Relaxed surfaces of Cu3Sn (P63/mmc)

Miller indices refer to the conventional cell with roughly a = 5.5 Å, c = 4.3 Å. A slab's termination, or an adsorbate's site, needn't be the most stable one. Unless it was free, the lattice is the bulk crystal's, which may come from another functional.

A (10-10) slab with H2O added as an adsorbate (Cu24H2OSn8), relaxed in r2SCAN with the first 16 atoms held:
35
Lattice="4.27 5.5118 0 -4.27 5.5118 0 0 0 22.2356" pbc="T T F"
Sn -1.067 5.512 5.829
Sn 3.202 5.512 5.829
Cu -1.067 2.756 6.24
Cu -1.067 8.268 6.24
Cu 1.067 1.458 6.706
Cu 1.067 4.054 6.706
Cu 1.067 6.97 6.706
Cu 1.067 9.565 6.706
Cu -1.067 1.407 8.288
Cu -1.067 4.105 8.288
Cu -1.067 6.919 8.288
Cu -1.067 9.617 8.288
Cu 1.067 2.756 8.886
Cu 1.067 8.268 8.886
Sn -3.202 5.512 9.052
Sn 1.067 5.512 9.052
Sn -1.063 2.752 10.697
Sn -1.063 8.272 10.697
Cu -1.069 5.512 10.831
Cu 3.206 5.512 10.84
Cu 1.075 4.158 11.416
Cu 1.075 6.865 11.416
Cu -3.199 4.212 11.546
Cu -3.199 6.811 11.546
Cu -1.072 4.218 13.008
Cu 3.221 4.233 13.04
Cu -1.072 6.806 13.008
Cu 3.221 6.791 13.04
Cu 1.063 5.512 13.477
Cu -3.183 5.512 13.689
Sn 1.056 2.833 13.885
Sn 1.056 8.19 13.885
H -1.905 4.75 15.873
O -2.501 5.512 15.869
H -1.905 6.273 15.873

A (10-10) slab with NH3 added as an adsorbate (Cu24H3NSn8), relaxed in r2SCAN with the first 16 atoms held:
36
Lattice="4.27 5.5118 0 -4.27 5.5118 0 0 0 22.2356" pbc="T T F"
Sn -1.067 5.512 5.829
Sn 3.202 5.512 5.829
Cu -1.067 2.756 6.24
Cu -1.067 8.268 6.24
Cu 1.067 1.458 6.706
Cu 1.067 4.054 6.706
Cu 1.067 6.97 6.706
Cu 1.067 9.565 6.706
Cu -1.067 1.407 8.288
Cu -1.067 4.105 8.288
Cu -1.067 6.919 8.288
Cu -1.067 9.617 8.288
Cu 1.067 2.756 8.886
Cu 1.067 8.268 8.886
Sn -3.202 5.512 9.052
Sn 1.067 5.512 9.052
Sn -1.069 2.756 10.695
Sn -1.066 8.271 10.695
Cu -1.071 5.514 10.83
Cu 3.206 5.514 10.835
Cu 1.068 4.15 11.4
Cu 1.068 6.871 11.398
Cu -3.202 4.233 11.579
Cu -3.202 6.8 11.58
Cu -1.08 4.23 13.02
Cu 3.219 4.231 13.025
Cu -1.081 6.797 13.02
Cu 3.22 6.798 13.026
Cu 1.069 5.513 13.455
Cu -3.195 5.516 13.749
Sn 1.067 2.859 13.875
Sn 1.067 8.169 13.866
N -3.209 5.498 15.861
H -2.655 4.734 16.23
H -4.165 5.377 16.176
H -2.855 6.365 16.25
